Relaxed point defects in GeMgIn2Li4S6Te2 (P2)

Each is one defect in a periodic cell, named by the atoms that it adds and removes. Nearby atoms may have rearranged, and its site needn't be the most stable one. Unless it was free, the lattice is the bulk crystal's, which may come from another functional.

One S vacancy (Ge4In8Li16Mg4S23Te8, charge +2), loosely relaxed in r2SCAN+rVV10:
63
Lattice="11.3828 0 -0.0314 -0.0931 0 11.6288 5.6914 -11.3672 -0.0157" pbc="T T T"
Mg 14.268 -8.611 -0.021
Ge 5.655 -5.668 -0.001
Ge 11.417 -5.61 0.025
Mg 8.531 -2.858 -0.003
Ge 5.695 -0.058 0.023
Mg 8.498 -8.643 0.058
S 10.083 -6.999 1.196
S 10.072 -1.295 1.21
S 6.982 -10.133 1.321
S 12.721 -10.122 1.254
S 4.376 -7.018 1.252
S 6.988 -4.389 1.262
S 12.716 -4.334 1.322
S 4.405 -1.398 1.281
Li 11.577 -8.36 2.42
Li 5.827 -8.365 2.545
Li 8.375 -5.888 2.479
Li 14.13 -5.866 2.479
Li 11.6 -2.518 2.569
Li 2.674 -0.272 2.616
Li 8.377 -0.204 2.644
Li 5.886 -2.7 2.653
Te 9.831 -4.094 3.834
Te 9.998 -9.942 3.903
Te 15.645 -9.924 4.046
S 12.886 -7.198 4.036
S 7.041 -7.001 4.143
Te 4.158 -4.198 4.059
S 7.081 -1.412 4.331
S 1.402 -1.369 4.415
In 11.828 -5.342 5.096
In 8.1 -8.777 5.35
In 14.186 -8.439 5.774
In 5.606 -5.752 5.782
In 8.529 -2.723 5.834
In 5.625 -0.116 5.842
In 2.804 -2.726 5.93
In 11.311 -0.075 5.905
S 4.185 -7.074 7.305
S 4.272 -1.469 7.421
S 9.813 -1.324 7.402
Te 12.538 -9.7 7.533
Te 7.253 -4.426 7.526
Te 12.581 -4.338 7.505
Te 7.17 -9.811 7.629
Li 5.386 -8.311 8.978
Li 2.915 -5.871 8.962
Li 5.557 -2.818 8.978
Li 11.073 -2.614 8.984
Li 2.965 -0.238 9.018
Li 8.464 -0.047 8.978
Li 11.211 -8.475 9.446
Li 8.475 -5.778 9.417
S 15.682 -10.06 10.247
S 4.276 -4.411 10.293
S 1.222 -1.327 10.348
S 6.897 -1.342 10.338
S 9.918 -10.149 10.402
S 6.849 -7.088 10.435
S 12.651 -6.944 10.414
S 10.022 -4.34 10.351
Ge 16.972 -11.353 11.551
Mg 2.774 -2.898 11.608

One S vacancy (Ge4In8Li16Mg4S23Te8), loosely relaxed in r2SCAN+rVV10:
63
Lattice="11.3828 0 -0.0314 -0.0931 0 11.6288 5.6914 -11.3672 -0.0157" pbc="T T T"
Mg 14.269 -8.61 -0.031
Ge 5.64 -5.673 0
Ge 11.392 -5.656 0.031
Mg 8.524 -2.886 -0.018
Ge 5.702 -0.058 0.008
Mg 8.517 -8.629 0.074
S 12.738 -10.132 1.232
S 10.076 -1.324 1.192
S 6.97 -10.139 1.291
S 4.366 -7.021 1.268
S 10.088 -7.02 1.26
S 6.972 -4.384 1.251
S 12.728 -4.356 1.263
S 4.404 -1.399 1.263
Li 5.878 -8.365 2.613
Li 11.597 -8.447 2.576
Li 14.051 -5.865 2.582
Li 8.328 -5.817 2.595
Li 11.607 -2.589 2.586
Li 2.655 -0.255 2.621
Li 5.896 -2.689 2.673
Li 8.385 -0.205 2.651
Te 9.915 -4.116 3.901
Te 9.85 -9.916 3.951
Te 15.609 -9.875 4.029
Te 4.215 -4.237 4.042
S 7.124 -7.093 4.222
S 12.75 -7.071 4.165
S 7.074 -1.379 4.323
S 1.395 -1.371 4.356
In 14.123 -8.359 5.733
In 8.904 -8.011 5.748
In 10.996 -6.033 5.669
In 5.703 -5.784 5.754
In 2.643 -2.917 5.834
In 8.662 -2.613 5.76
In 5.475 -0.139 5.767
In 5.841 -11.199 5.851
S 4.216 -7.077 7.296
S 4.124 -1.557 7.329
S 10 -1.205 7.306
Te 12.558 -9.809 7.482
Te 7.402 -9.599 7.54
Te 12.487 -4.459 7.474
Te 7.282 -4.281 7.489
Li 5.457 -8.368 8.922
Li 2.883 -5.88 8.93
Li 5.497 -2.781 8.911
Li 11.098 -2.66 8.915
Li 2.923 -0.205 8.939
Li 8.532 -0.094 8.907
Li 11.203 -8.522 9.323
Li 8.435 -5.781 9.307
S 15.678 -10.062 10.228
S 4.272 -4.422 10.269
S 9.988 -4.392 10.346
S 6.896 -1.353 10.313
S 1.213 -1.332 10.317
S 9.915 -10.156 10.393
S 6.85 -7.081 10.437
S 12.61 -7 10.399
Ge 16.967 -11.363 11.529
Mg 2.768 -2.902 11.568

One S vacancy (Ge4In8Li16Mg4S23Te8, charge +1, atomic moments summing to 0.6 μB), loosely relaxed in r2SCAN+rVV10:
63
Lattice="11.3828 0 -0.0314 -0.0931 0 11.6288 5.6914 -11.3672 -0.0157" pbc="T T T"
Ge 11.559 -5.499 0.037
Ge 11.271 -0.104 0.003
S 12.705 -10.051 1.236
S 4.42 -7.038 1.244
S 7.011 -4.422 1.217
S 4.414 -1.294 1.25
S 6.899 -10.192 1.287
S 12.896 -4.214 1.299
S 10.001 -1.428 1.257
Li 5.901 -8.368 2.617
Li 14.138 -5.832 2.576
Li 5.904 -2.661 2.573
Li 11.612 -2.625 2.62
Li 2.668 -0.221 2.62
Li 8.353 -0.18 2.601
Li 11.72 -8.509 2.775
Li 7.958 -5.677 2.953
Te 9.951 -4.267 3.934
Te 9.853 -9.88 4.012
Te 15.62 -9.907 3.997
Te 4.299 -4.213 4.041
S 12.811 -7.017 4.226
S 7.096 -1.39 4.247
S 1.397 -1.36 4.334
S 6.983 -7.158 4.421
In 14.187 -8.404 5.75
In 8.517 -2.751 5.735
In 11.37 -5.723 5.792
In 2.828 -2.745 5.785
In 5.674 -0.053 5.781
In 11.337 -0.052 5.835
In 8.531 -8.399 5.877
In 5.627 -5.711 5.92
S 9.953 -7.045 7.334
S 4.263 -1.422 7.294
S 9.879 -1.394 7.297
S 4.137 -7.048 7.352
Te 12.747 -9.85 7.557
Te 7.171 -4.21 7.614
Te 12.765 -4.171 7.569
Te 7.095 -9.871 7.681
Li 5.321 -8.318 8.942
Li 3.014 -0.249 8.918
Li 8.584 -0.182 8.935
Li 11.136 -8.282 9.023
Li 8.702 -5.89 9.032
Li 2.896 -5.848 9.004
Li 5.466 -2.676 8.954
Li 11.104 -2.628 8.953
S 9.987 -10.064 10.265
S 15.658 -10.118 10.294
S 6.88 -7.018 10.286
S 4.309 -4.397 10.276
S 10.035 -4.369 10.333
S 6.892 -1.306 10.339
S 12.639 -6.981 10.402
S 1.205 -1.301 10.363
Mg 7.758 -9.247 10.916
Mg 8.413 -2.922 11.548
Ge 11.288 -11.336 11.587
Mg 14.168 -8.582 11.587
Ge 5.575 -5.695 11.584
Mg 2.854 -2.821 11.564
